Relaxed structures from a DFT study of Ge on W's site in W (Im-3m)

They can include metastable forms and reference structures, such as a clean host or a free molecule. Learned potentials proposed many of the starting structures, and made any amorphous part.

A periodic cell (GeW215), relaxed in r2SCAN:
216
Lattice="-9.507 9.507 9.507 9.507 -9.507 9.507 9.507 9.507 -9.507" pbc="T T T"
W 7.909 7.909 -7.909
W 6.341 6.341 -6.341
W 9.507 6.337 -6.337
W 6.337 9.507 -6.337
W 4.753 4.753 -4.753
W 7.923 4.756 -4.756
W 11.091 4.756 -4.756
W 4.756 7.923 -4.756
W 4.756 11.091 -4.756
W 7.923 7.923 -4.75
W 3.166 3.166 -3.166
W 6.335 3.168 -3.168
W 9.507 3.169 -3.169
W 12.679 3.168 -3.168
W 3.168 6.335 -3.168
W 6.339 6.339 -3.172
W 9.507 6.338 -3.169
W 3.169 9.507 -3.169
W 6.338 9.507 -3.169
W 3.168 12.679 -3.168
W 1.598 1.598 -1.598
W 4.757 1.584 -1.584
W 7.922 1.584 -1.584
W 11.092 1.584 -1.584
W 14.257 1.584 -1.584
W 1.584 4.757 -1.584
W 4.751 4.751 -1.584
W 7.922 4.753 -1.585
W 11.092 4.753 -1.585
W 1.584 7.922 -1.584
W 4.753 7.922 -1.585
W 7.923 7.923 -1.585
W 1.584 11.092 -1.584
W 4.753 11.092 -1.585
W 1.584 14.257 -1.584
Ge 0 0 0
W 3.147 0 0
W 6.327 0 0
W 9.507 0 0
W 12.687 0 0
W 15.867 0 0
W 0 3.147 0
W 3.17 3.17 0
W 6.338 3.169 0
W 9.507 3.169 0
W 12.676 3.169 0
W 0 6.327 0
W 3.169 6.338 0
W 6.338 6.338 0
W 9.507 6.338 0
W 0 9.507 0
W 3.169 9.507 0
W 6.338 9.507 0
W 0 12.687 0
W 3.169 12.676 0
W 0 15.867 0
W 1.598 -1.598 1.598
W 4.757 -1.584 1.584
W 7.922 -1.584 1.584
W 11.092 -1.584 1.584
W 14.257 -1.584 1.584
W -1.598 1.598 1.598
W 1.598 1.598 1.598
W 4.757 1.584 1.584
W 7.922 1.584 1.584
W 11.092 1.584 1.584
W 14.257 1.584 1.584
W -1.584 4.757 1.584
W 1.584 4.757 1.584
W 4.751 4.751 1.584
W 7.922 4.753 1.585
W 11.092 4.753 1.585
W -1.584 7.922 1.584
W 1.584 7.922 1.584
W 4.753 7.922 1.585
W 7.923 7.923 1.585
W -1.584 11.092 1.584
W 1.584 11.092 1.584
W 4.753 11.092 1.585
W -1.584 14.257 1.584
W 1.584 14.257 1.584
W 0 0 3.147
W 3.166 -3.166 3.166
W 6.335 -3.168 3.168
W 9.507 -3.169 3.169
W 12.679 -3.168 3.168
W 3.17 0 3.17
W 6.338 0 3.169
W 9.507 0 3.169
W 12.676 0 3.169
W -3.166 3.166 3.166
W 0 3.17 3.17
W 3.166 3.166 3.166
W 6.335 3.168 3.168
W 9.507 3.169 3.169
W 12.679 3.168 3.168
W -3.168 6.335 3.168
W 0 6.338 3.169
W 3.168 6.335 3.168
W 6.339 6.339 3.172
W 9.507 6.338 3.169
W -3.169 9.507 3.169
W 0 9.507 3.169
W 3.169 9.507 3.169
W 6.338 9.507 3.169
W -3.168 12.679 3.168
W 0 12.676 3.169
W 3.168 12.679 3.168
W 7.923 7.923 4.75
W 4.753 -4.753 4.753
W 7.923 -4.756 4.756
W 11.091 -4.756 4.756
W 1.584 -1.584 4.757
W 4.751 -1.584 4.751
W 7.922 -1.585 4.753
W 11.092 -1.585 4.753
W -1.584 1.584 4.757
W 1.584 1.584 4.757
W 4.751 1.584 4.751
W 7.922 1.585 4.753
W 11.092 1.585 4.753
W -4.753 4.753 4.753
W -1.584 4.751 4.751
W 1.584 4.751 4.751
W 4.753 4.753 4.753
W 7.923 4.756 4.756
W 11.091 4.756 4.756
W -4.756 7.923 4.756
W -1.585 7.922 4.753
W 1.585 7.922 4.753
W 4.756 7.923 4.756
W -4.756 11.091 4.756
W -1.585 11.092 4.753
W 1.585 11.092 4.753
W 4.756 11.091 4.756
W 6.341 -6.341 6.341
W 9.507 -6.337 6.337
W 3.168 -3.168 6.335
W 6.339 -3.172 6.339
W 9.507 -3.169 6.338
W 0 0 6.327
W 3.169 0 6.338
W 6.338 0 6.338
W 9.507 0 6.338
W -3.168 3.168 6.335
W 0 3.169 6.338
W 3.168 3.168 6.335
W 6.339 3.172 6.339
W 9.507 3.169 6.338
W -6.341 6.341 6.341
W -3.172 6.339 6.339
W 0 6.338 6.338
W 3.172 6.339 6.339
W 6.341 6.341 6.341
W 9.507 6.337 6.337
W -6.337 9.507 6.337
W -3.169 9.507 6.338
W 0 9.507 6.338
W 3.169 9.507 6.338
W 6.337 9.507 6.337
W 7.909 -7.909 7.909
W 4.756 -4.756 7.923
W 7.923 -4.75 7.923
W 1.584 -1.584 7.922
W 4.753 -1.585 7.922
W 7.923 -1.585 7.923
W -1.584 1.584 7.922
W 1.584 1.584 7.922
W 4.753 1.585 7.922
W 7.923 1.585 7.923
W 7.923 4.75 7.923
W -4.756 4.756 7.923
W -1.585 4.753 7.922
W 1.585 4.753 7.922
W 4.756 4.756 7.923
W -7.909 7.909 7.909
W -4.75 7.923 7.923
W -1.585 7.923 7.923
W 1.585 7.923 7.923
W 4.75 7.923 7.923
W 7.909 7.909 7.909
W 6.337 -6.337 9.507
W 3.169 -3.169 9.507
W 6.338 -3.169 9.507
W 0 0 9.507
W 3.169 0 9.507
W 6.338 0 9.507
W -3.169 3.169 9.507
W 0 3.169 9.507
W 3.169 3.169 9.507
W 6.338 3.169 9.507
W -6.337 6.337 9.507
W -3.169 6.338 9.507
W 0 6.338 9.507
W 3.169 6.338 9.507
W 6.337 6.337 9.507
W 4.756 -4.756 11.091
W 1.584 -1.584 11.092
W 4.753 -1.585 11.092
W -1.584 1.584 11.092
W 1.584 1.584 11.092
W 4.753 1.585 11.092
W -4.756 4.756 11.091
W -1.585 4.753 11.092
W 1.585 4.753 11.092
W 4.756 4.756 11.091
W 3.168 -3.168 12.679
W 0 0 12.687
W 3.169 0 12.676
W -3.168 3.168 12.679
W 0 3.169 12.676
W 3.168 3.168 12.679
W 1.584 -1.584 14.257
W -1.584 1.584 14.257
W 1.584 1.584 14.257
W 0 0 15.867
